Relaxed structures: NiSn with Zn on 5 of 10 Ni sites

The cell and atoms relaxed within their starting symmetry. The learned potential PET-MAD chose the sites of any additives.

The crystal (NiSn2Zn), relaxed in r2SCAN:
{"group": "P-3m1", "cell": {"a": 4.179, "c": 5.024}, "sites": [["Ni", "1a", 0, 0, 0], ["Sn", "2d", "1/3", "2/3", 0.2065], ["Zn", "1b", 0, 0, 0.5]]}
